Relaxed structures: Fddd RuAl2(001) on R-3m BaGeF6(11-20)

3 cells of RuAl2(001) on 2 of BaGeF6(11-20), with [100] along [1-10-1]; the film is strained by +4.1% and +1.4% in the plane and −1.0% along its normal. The learned potential PET-MAD placed the film on the substrate, for up to three pairs of terminations. DFT then relaxed up to 6 Å on each side of the interface, with the rest of the substrate held and the rest of the film rigid, and the same atoms of each slab alone.

The interface (66 Al, 10 Ba, 60 F, 10 Ge and 33 Ru atoms), relaxed in r2SCAN+rVV10:
179
Lattice="4.8121 0 0 2.0893 12.314 0 0 0 56" pbc="T T F"
F 0.606 2.369 7.436
F 2.842 3.779 7.435
F 4.057 8.526 7.436
F 6.293 9.936 7.435
F 2.554 1.449 8.647
Ge 1.726 3.074 8.621
F 6.004 7.606 8.647
Ge 5.177 9.231 8.621
F 0.902 4.699 8.65
F 4.353 10.856 8.65
Ba 3.453 6.154 8.787
Ba 2.091 12.311 8.787
F 0.619 2.46 9.932
F 2.837 3.693 9.929
F 4.069 8.617 9.932
F 6.288 9.85 9.929
F 3.557 0.586 11.136
F 4.707 5.569 11.137
F 2.195 6.743 11.136
F 3.346 11.726 11.137
Ba 4.131 3.077 12.326
Ba 2.769 9.234 12.326
F 1.678 1.641 12.382
F 1.775 4.512 12.384
Ge 1.046 6.155 12.397
F 5.128 7.798 12.382
F 5.226 10.669 12.384
Ge 4.496 12.312 12.397
F 3.565 0.587 13.637
F 4.698 5.57 13.637
F 2.204 6.744 13.637
F 3.336 11.727 13.637
F 0.566 2.491 14.765
F 2.884 3.666 14.765
F 4.017 8.648 14.765
F 6.335 9.823 14.765
Ba 0 0 16.019
F 2.461 1.43 16.019
Ge 1.725 3.079 16.019
F 0.99 4.728 16.019
Ba 3.451 6.157 16.019
F 5.912 7.587 16.019
Ge 5.176 9.236 16.019
F 4.441 10.885 16.019
F 0.566 2.491 17.273
F 2.884 3.666 17.273
F 4.017 8.648 17.273
F 6.335 9.823 17.273
F 3.565 0.587 18.401
F 4.698 5.57 18.401
F 2.204 6.744 18.401
F 3.336 11.727 18.401
Ge 2.406 -0.001 19.645
F 1.778 4.515 19.626
F 5.123 7.797 19.627
F 1.681 1.649 19.669
Ba 4.137 3.092 19.654
Ge 1.045 6.156 19.659
Ba 2.763 9.22 19.654
F 5.221 10.664 19.669
F 3.583 0.571 20.88
F 4.721 5.561 20.926
F 2.18 6.75 20.927
F 3.32 11.739 20.88
F 2.771 3.708 21.948
F 4.123 8.6 21.944
F 0.5 2.518 22.14
F 6.395 9.788 22.142
F 2.499 1.377 23.142
F 4.393 10.928 23.145
Ba 6.897 12.309 23.239
Ge 1.789 3.037 23.291
Ge 5.104 9.267 23.29
Ba 3.447 6.152 23.425
F 1.034 4.672 23.51
F 5.86 7.632 23.507
F 3.121 3.538 24.383
F 3.773 8.763 24.38
F 0.795 2.321 24.619
F 6.096 9.979 24.62
Al 3.531 0.68 26.929
Al 3.451 3.533 26.856
Al 0.986 4.816 26.909
Al 5.895 7.48 26.908
Al 3.43 8.762 26.858
Al 3.351 11.615 26.93
Ru 1.144 2.01 26.964
Ru 3.44 6.148 27.038
Ru 5.738 10.284 26.965
Al 4.767 1.413 29.113
Al 2.352 2.686 29.085
Ru 4.686 4.076 29.121
Al 2.234 5.504 29.116
Al 4.648 6.79 29.115
Ru 2.195 8.218 29.121
Al 4.53 9.608 29.087
Al 2.116 10.881 29.112
Ru 4.485 12.304 29.112
Al 1.189 0.623 31.275
Ru 3.545 2.034 31.277
Al 1.098 3.456 31.26
Al 3.491 4.724 31.271
Ru 5.846 6.146 31.283
Al 3.391 7.569 31.269
Al 5.785 8.837 31.262
Ru 3.335 10.259 31.277
Al 5.693 11.671 31.273
Al 2.349 1.408 33.446
Al 4.747 2.675 33.442
Ru 2.289 4.094 33.437
Al 4.65 5.513 33.446
Al 2.235 6.779 33.442
Ru 4.589 8.198 33.437
Al 2.138 9.618 33.446
Al 4.535 10.884 33.442
Ru 6.89 12.303 33.437
Al 3.595 0.622 35.606
Ru 1.14 2.041 35.611
Al 3.499 3.461 35.602
Al 1.083 4.726 35.606
Ru 3.44 6.146 35.611
Al 5.8 7.565 35.602
Al 3.384 8.831 35.606
Ru 5.741 10.251 35.611
Al 3.288 11.67 35.602
Al 4.755 1.408 37.786
Al 2.34 2.675 37.783
Ru 4.695 4.094 37.777
Al 2.244 5.513 37.786
Al 4.641 6.779 37.783
Ru 2.183 8.198 37.777
Al 4.544 9.618 37.786
Al 2.129 10.884 37.783
Ru 4.484 12.303 37.777
Al 1.189 0.622 39.947
Al 1.093 3.461 39.943
Al 3.489 4.726 39.947
Al 3.393 7.565 39.943
Al 5.79 8.831 39.947
Al 5.694 11.67 39.943
Ru 3.546 2.041 39.952
Ru 5.846 6.146 39.952
Ru 3.335 10.251 39.952
Al 2.349 1.408 42.127
Al 4.747 2.675 42.123
Ru 2.289 4.094 42.118
Al 4.65 5.513 42.127
Al 2.235 6.779 42.123
Ru 4.589 8.198 42.118
Al 2.138 9.618 42.127
Al 4.535 10.884 42.123
Ru 6.89 12.303 42.118
Al 3.597 0.621 44.281
Ru 1.138 2.041 44.266
Al 3.496 3.461 44.28
Al 1.085 4.726 44.281
Ru 3.439 6.146 44.266
Al 5.796 7.565 44.28
Al 3.385 8.831 44.281
Ru 5.739 10.251 44.266
Al 3.285 11.67 44.28
Ru 4.698 4.093 46.391
Ru 2.186 8.198 46.391
Ru 4.487 12.303 46.391
Al 4.765 1.402 46.473
Al 2.331 2.677 46.471
Al 2.253 5.507 46.473
Al 4.631 6.782 46.471
Al 4.554 9.612 46.473
Al 2.12 10.886 46.471
Ru 3.552 2.041 48.507
Ru 5.853 6.146 48.507
Ru 3.341 10.251 48.507
Al 1.226 0.647 48.68
Al 1.059 3.442 48.681
Al 3.527 4.752 48.68
Al 3.36 7.547 48.681
Al 5.827 8.856 48.68
Al 5.66 11.652 48.681

The strained slab of Fddd RuAl2(001) alone (66 Al and 33 Ru atoms), relaxed in r2SCAN+rVV10:
99
Lattice="4.8121 0 0 2.0893 12.314 0 0 0 35.84" pbc="T T F"
Al 3.558 0.646 7.031
Al 3.525 3.432 7.031
Al 1.046 4.751 7.031
Al 5.825 7.536 7.031
Al 3.347 8.855 7.031
Al 3.314 11.641 7.031
Ru 1.135 2.039 7.161
Ru 3.436 6.144 7.161
Ru 5.736 10.249 7.161
Al 2.339 2.678 9.25
Al 4.639 6.783 9.25
Al 2.127 10.887 9.25
Al 4.744 1.401 9.251
Ru 4.691 4.092 9.263
Al 2.232 5.506 9.251
Ru 2.18 8.197 9.263
Al 4.533 9.61 9.251
Ru 4.48 12.301 9.263
Al 1.185 0.621 11.413
Ru 3.541 2.04 11.425
Al 1.087 3.461 11.411
Al 3.485 4.726 11.413
Ru 5.842 6.145 11.425
Al 3.388 7.565 11.411
Al 5.786 8.83 11.413
Ru 3.33 10.25 11.425
Al 5.688 11.67 11.411
Al 2.345 1.407 13.591
Al 4.742 2.674 13.587
Ru 2.284 4.093 13.582
Al 4.645 5.512 13.591
Al 2.23 6.778 13.587
Ru 4.585 8.197 13.582
Al 2.134 9.617 13.591
Al 4.531 10.883 13.587
Ru 6.885 12.302 13.582
Al 3.495 3.46 15.747
Al 5.795 7.564 15.747
Al 3.283 11.669 15.747
Al 3.59 0.621 15.751
Ru 1.135 2.04 15.756
Al 1.079 4.726 15.751
Ru 3.436 6.145 15.756
Al 3.379 8.83 15.751
Ru 5.736 10.25 15.756
Al 4.751 1.407 17.931
Al 2.336 2.674 17.928
Ru 4.69 4.093 17.922
Al 2.239 5.512 17.931
Al 4.636 6.778 17.928
Ru 2.179 8.197 17.922
Al 4.54 9.617 17.931
Al 2.125 10.883 17.928
Ru 4.479 12.302 17.922
Al 1.184 0.621 20.091
Ru 3.541 2.04 20.097
Al 1.089 3.46 20.087
Al 3.485 4.726 20.091
Ru 5.842 6.145 20.097
Al 3.389 7.564 20.087
Al 5.785 8.83 20.091
Ru 3.33 10.25 20.097
Al 5.689 11.669 20.087
Al 2.345 1.407 22.272
Al 4.742 2.674 22.269
Ru 2.284 4.093 22.263
Al 4.645 5.512 22.272
Al 2.23 6.778 22.269
Ru 4.585 8.197 22.263
Al 2.134 9.617 22.272
Al 4.531 10.883 22.269
Ru 6.885 12.302 22.263
Al 3.592 0.62 24.426
Ru 1.134 2.04 24.41
Al 3.491 3.46 24.425
Al 1.081 4.725 24.426
Ru 3.434 6.145 24.41
Al 5.792 7.564 24.425
Al 3.381 8.83 24.426
Ru 5.735 10.25 24.41
Al 3.28 11.669 24.425
Ru 4.694 4.092 26.536
Ru 2.182 8.197 26.536
Ru 4.482 12.302 26.536
Al 4.76 1.401 26.618
Al 2.326 2.676 26.616
Al 2.249 5.506 26.618
Al 4.627 6.781 26.616
Al 4.549 9.611 26.618
Al 2.115 10.885 26.616
Ru 3.548 2.04 28.652
Ru 5.848 6.145 28.652
Ru 3.337 10.25 28.652
Al 1.222 0.646 28.825
Al 1.055 3.441 28.826
Al 3.522 4.751 28.825
Al 3.355 7.546 28.826
Al 5.822 8.855 28.825
Al 5.656 11.651 28.826
